Relaxed surfaces of AgInS2 (I-42d)

Miller indices refer to the conventional cell with roughly a = 5.8 Å, c = 11.2 Å. A slab's termination, or an adsorbate's site, needn't be the most stable one. Unless it was free, the lattice is the bulk crystal's, which may come from another functional.

A (101) slab (6 Ag, 6 In and 12 S atoms), relaxed in r2SCAN+rVV10 with the first 10 atoms held:
24
Lattice="5.8305 0 0 -2.9153 6.2995 0 0 0 29.1982" pbc="T T F"
S 1.458 5.545 11.661
Ag 2.915 3.601 12.369
S 1.388 1.689 13.015
Ag 0 6.076 13.661
S -1.458 4.132 14.368
In 0 2.252 14.953
S 4.442 0.34 15.599
In 2.915 4.727 16.245
S 1.458 2.847 16.83
Ag 2.915 0.903 17.537
S 1.053 4.347 7.471
Ag 2.831 5.777 8.037
Ag 2.651 2.999 8.772
S 1.598 0.672 9.19
In 0.114 4.949 9.638
S -1.356 3.083 10.414
In 0.009 1.121 11.053
S -1.551 5.3 18.213
Ag 0.191 3.586 18.917
S 4.515 1.524 19.443
In 2.902 5.818 20.235
In 2.559 1.918 20.812
S 1.432 4.036 21.05
S 1.562 0.113 21.986

A (110) slab (6 Ag, 6 In and 12 S atoms), relaxed in r2SCAN+rVV10:
24
Lattice="6.9413 0 0 -2.0439 6.6336 0 0 0 24.8051" pbc="T T F"
S 2.606 5.756 6.67
S 0.061 2.492 7.247
In 6.526 0.142 7.68
Ag 2.297 3.618 7.809
Ag 1.691 6.436 8.889
S -0.824 5.827 9.237
In -0.988 3.364 9.293
S 3.682 2.368 9.45
S 0.136 2.517 11.341
S 2.514 5.725 11.282
In 2.493 3.251 11.444
Ag 4.897 6.608 11.351
In 1.471 6.568 13.361
S 3.535 2.408 13.523
Ag 5.919 3.292 13.454
S -0.886 5.834 13.464
S 2.66 5.685 15.355
In 0.034 0.047 15.512
S 0.198 2.51 15.569
Ag 2.713 3.119 15.916
Ag 3.319 0.301 16.996
In 5.504 3.459 17.125
S -0.961 5.809 17.558
S 3.628 2.439 18.135

A (102) slab (12 Ag, 12 In and 24 S atoms), relaxed in r2SCAN+rVV10:
48
Lattice="5.8305 0 0 0 16.1467 0 0 0 24.5783" pbc="T T F"
S 4.337 2 6.652
S 4.611 5.933 6.914
S 4.126 13.945 6.901
S 4.431 9.91 7.359
Ag 5.29 16.032 7.548
In 5.496 3.756 7.675
Ag 5.54 12.239 7.85
In 5.548 7.883 7.987
Ag 3.271 1.765 8.896
Ag 3.161 5.746 8.981
In 2.977 14.057 8.997
S 1.469 16.051 9.127
S 1.509 3.82 9.267
S 1.709 7.856 9.344
In 2.95 10.054 9.322
S 1.547 12.028 9.437
S 4.302 14.081 11.143
In 0.062 15.954 11.147
S 4.469 1.865 11.168
S 4.486 5.79 11.214
Ag 0.104 7.917 11.336
In 0.148 3.803 11.357
S 4.35 9.87 11.363
Ag 5.717 12.033 11.411
Ag 3.02 1.739 13.242
In 3.063 5.854 13.221
Ag 2.802 13.77 13.168
S 1.435 15.933 13.215
S 1.571 3.866 13.365
S 1.554 7.792 13.411
In 2.977 9.849 13.431
S 1.387 11.723 13.435
S 4.462 13.775 15.141
S 4.624 1.801 15.234
S 4.424 5.837 15.311
In 0.034 15.749 15.256
S 4.384 9.752 15.451
Ag 0.246 3.91 15.598
In 0.062 11.746 15.581
Ag 0.356 7.891 15.682
In 2.633 1.774 16.591
Ag 2.625 13.564 16.728
In 2.58 5.901 16.903
Ag 2.375 9.771 17.03
S 1.516 15.893 17.219
S 1.696 3.724 17.664
S 1.211 11.859 17.677
S 1.422 7.657 17.926

A (211) slab (10 Ag, 10 In and 20 S atoms), relaxed in r2SCAN+rVV10 with the first 16 atoms held:
40
Lattice="6.9413 0 0 -0.4049 10.7707 0 0 0 27.9878" pbc="T T F"
Ag 5.515 5.339 11.644
S 3.138 6.123 12.021
Ag 4.493 1.486 12.278
S 2.116 2.307 12.566
In 3.066 8.403 12.913
S 0.747 9.152 13.17
In 2.044 4.55 13.548
S 6.667 5.261 13.896
Ag 1.022 0.697 14.183
S 5.587 1.481 14.561
Ag 6.536 7.614 14.818
S 4.16 8.436 15.105
In 5.515 3.761 15.452
S 3.196 4.51 15.709
In 4.088 10.679 16.087
S 2.174 0.619 16.435
S 4.412 0.892 7.023
Ag 6.426 0.239 8.057
In 4.123 2.608 8.674
S 2.018 3.787 8.773
Ag 3.39 10.421 9.119
S 0.849 10.638 9.57
S 6.269 6.889 9.7
Ag 1.423 5.85 10.256
In 0.969 2.222 10.369
S 5.584 3.033 10.586
In 6.565 8.883 10.968
S 4.285 9.881 11.355
Ag 3.303 6.803 16.872
S 0.78 7.4 17.086
In 0.317 9.717 17.421
Ag 2.362 2.976 17.634
S 6.793 3.766 17.562
S 5.182 10.541 18.295
Ag 5.17 2.323 18.697
In 6.505 5.929 18.799
S 4.257 6.79 19.17
S 3.144 2.6 19.974
In 2.829 4.958 19.956
S 0.822 5.921 20.845

A (001) slab (12 Ag, 12 In and 24 S atoms), relaxed in r2SCAN+rVV10 with the first 28 atoms held:
48
Lattice="8.2456 0 0 0 8.2456 0 0 0 31.1529" pbc="T T F"
S 2.012 0.049 11.388
S 2.11 4.074 11.388
S 6.135 4.172 11.388
S 6.233 8.197 11.388
In 2.061 2.061 12.784
Ag 6.184 2.061 12.784
Ag 2.061 6.184 12.784
In 6.184 6.184 12.784
S 4.074 2.012 14.18
S 0.049 2.11 14.18
S 8.197 6.135 14.18
S 4.172 6.233 14.18
Ag 0 0 15.576
In 4.123 0 15.576
In 0 4.123 15.576
Ag 4.123 4.123 15.576
S 6.135 0.049 16.973
S 6.233 4.074 16.973
S 2.012 4.172 16.973
S 2.11 8.197 16.973
Ag 2.061 2.061 18.369
In 6.184 2.061 18.369
In 2.061 6.184 18.369
Ag 6.184 6.184 18.369
S 8.197 2.012 19.765
S 4.172 2.11 19.765
S 4.074 6.135 19.765
S 0.049 6.233 19.765
Ag 6.184 6.184 8.234
S 0.282 6.152 8.324
S 3.841 6.216 8.324
S 0.21 1.84 8.566
S 3.913 2.283 8.566
In 6.184 2.061 8.72
Ag 8.242 4.185 9.862
In 4.038 4.454 9.944
In 0.085 7.914 9.944
Ag 4.127 8.183 9.862
In 0.169 0.045 21.211
Ag 4.301 0.037 21.246
In 3.954 4.077 21.211
Ag 8.068 4.086 21.246
S 2.138 1.012 22.554
S 1.985 3.111 22.554
S 5.944 4.395 22.662
S 6.425 7.974 22.662
Ag 6.184 2.061 22.86
In 6.184 6.184 24.685

A (001) slab (6 Ag, 6 In and 12 S atoms), relaxed in r2SCAN+rVV10:
24
Lattice="5.8305 0 0 0 5.8305 0 0 0 31.1529" pbc="T T F"
S 1.067 3.835 6.845
Ag 0.765 5.662 8.358
In 2.472 3.321 8.626
S 4.313 4.49 9.754
S 1.48 1.475 9.986
In 2.985 0.026 11.335
Ag 5.674 3.013 11.263
S 1.461 4.426 12.685
S 4.394 1.43 12.78
In 0.061 0.013 14.149
Ag 2.917 2.993 14.165
S 1.466 1.458 15.576
S 4.502 4.373 15.576
In 0.061 2.903 17.004
Ag 2.917 5.753 16.988
S 4.394 1.486 18.373
S 1.461 4.32 18.468
In 2.985 2.89 19.818
Ag 5.674 5.733 19.89
S 1.48 1.44 21.167
S 4.313 4.256 21.399
In 2.472 5.425 22.527
Ag 0.765 3.084 22.795
S 1.067 4.91 24.308

A (101) slab (8 Ag, 8 In and 16 S atoms), relaxed in r2SCAN+rVV10 with the first 12 atoms held:
32
Lattice="5.8305 0 0 -2.9153 6.2995 0 0 0 34.3668" pbc="T T F"
Ag 0 6.076 13.661
S -1.458 4.132 14.368
In 0 2.252 14.953
S 4.442 0.34 15.599
In 2.915 4.727 16.245
S 1.458 2.847 16.83
Ag 2.915 0.903 17.537
S -1.527 5.29 18.183
Ag 0 3.378 18.829
S 4.373 1.434 19.537
In 2.915 5.853 20.121
S 1.527 3.941 20.768
S 1.057 4.336 7.433
Ag 2.825 5.774 8.012
Ag 2.646 2.989 8.748
S 1.588 0.664 9.172
In 0.106 4.94 9.592
S -1.348 3.066 10.377
In 0.018 1.111 11.055
S 1.432 5.546 11.62
Ag 2.949 3.635 12.315
S 1.411 1.714 12.999
In 2.934 2.03 21.448
S 1.483 0.122 22.029
Ag 0.067 4.47 22.807
S 4.287 2.603 23.419
Ag 0.224 0.899 24.086
S 1.636 5.144 24.678
In 2.921 3.118 25.45
In -0.339 5.525 26.027
S 1.436 1.341 26.245
S -1.324 3.708 27.193

A (110) slab (10 Ag, 10 In and 20 S atoms), relaxed in r2SCAN+rVV10 with the first 16 atoms held:
40
Lattice="6.9413 0 0 -2.0439 6.6336 0 0 0 33.0507" pbc="T T F"
In 3.471 0 13.433
S 3.543 2.448 13.384
Ag -1.022 3.317 13.433
S -0.892 5.844 13.482
S 2.579 5.844 15.446
In 0 0 15.495
S 0.072 2.448 15.544
Ag 2.449 3.317 15.495
S -0.95 5.765 17.507
Ag 3.471 0 17.556
S 3.601 2.527 17.605
In -1.022 3.317 17.556
Ag 0 0 19.617
S 0.13 2.527 19.568
In 2.449 3.317 19.617
S 2.521 5.765 19.666
S 2.553 5.844 6.678
S 0.021 2.533 7.215
In 6.503 0.185 7.677
Ag 2.236 3.686 7.759
Ag 1.68 6.444 8.946
S -0.861 5.859 9.241
In -1.035 3.396 9.26
S 3.633 2.411 9.37
S 0.091 2.529 11.3
S 2.468 5.764 11.34
In 2.433 3.287 11.351
Ag 4.86 6.615 11.37
S 3.49 2.447 21.711
Ag 5.882 3.298 21.681
In 1.411 6.604 21.7
S -0.931 5.846 21.751
S 2.611 5.727 23.681
In -0.013 0.08 23.791
S 0.161 2.542 23.81
Ag 2.702 3.127 24.105
Ag 3.257 0.369 25.292
In 5.481 3.502 25.374
S -1 5.85 25.836
S 3.575 2.528 26.373
